Crystal record: RaAg2Cl6 (Immm)

The starting structure is a guess, made by putting other elements into another crystal's structure, with its cell estimated from like compounds, by learned potentials and a fit to DFT's volumes.

PBEsol: plane-wave DFT (our DFT code), gave the structure
HSE06: hybrid DFT (our DFT code), relaxed for itself
PET-MAD-S 1.6: machine-learned potential, relaxed for itself
r2SCAN: meta-GGA DFT (our DFT code), relaxed for itself

Computing times, on virtual CPUs of a shared AMD EPYC server
Method | k-points | One run
PBEsol (our DFT code) | 6×6×6 | 71 s on 1 CPU
r2SCAN (our DFT code) | 6×6×6 | 49 s on 1 CPU
HSEsol (our DFT code) | 6×6×6 | 44 s on 12 CPUs
HSE06 (our DFT code) | 6×6×6 | 53 s on 12 CPUs
PET-MAD-S 1.6 | n/a | under 1 s on 1 CPU
One run is the wall time to compute the 9-atom cell from scratch, at fixed geometry with those k-points, plus any analysis of its bands, orbitals and charges, which differs between methods.

HSE06 tends to make a metal's bands too wide and its moments too large, so a GGA is often nearer to measurement. The density of states is a broadened average over interpolated bands, and can be 20% or more from the value at the Fermi level itself.

data_RaAg2Cl6
_symmetry_space_group_name_H-M 'Immm'
_symmetry_Int_Tables_number 71
_cell_length_a 5.268
_cell_length_b 5.67
_cell_length_c 15.858
_cell_angle_alpha 90
_cell_angle_beta 90
_cell_angle_gamma 90
loop_
_atom_site_label
_atom_site_fract_x
_atom_site_fract_y
_atom_site_fract_z
Cl1 0 0 0.1051
Cl2 0 0 0.4024
Cl3 0.5 0 0.2454
Ag1 0 0 0.2538
Ra1 0.5 0 0

Property | PBEsol | HSE06 | PET-MAD-S 1.6 | r2SCAN
Formation energy (eV/atom) | −1.119 | −1.107 | −1.331 | −1.300
Volume per atom (Å³) | 26.31 | 28.45 | 27.61 | 27.64
Bulk modulus (GPa) | 35 | n/a | 34 | 34
Density of states at E_F (states/eV per atom) | 0.38 | 0.15 | n/a | 0.32
Shear modulus (GPa) | 8 | n/a | 6 | 10
Debye temperature from elasticity (K) | 146 | n/a | 136 | 164
Highest phonon at Γ (cm⁻¹) | 318 | 309 | 289 | 309

It has no band gap in PBEsol, and the states at the Fermi level are mainly Cl p and Ag d. It has none in HSEsol or HSE06 either. SOGGA11 in the program VASP has no result, as its relaxation didn't settle in 14 steps.

At 0 K, PBEsol finds no imaginary vibration at the zone centre.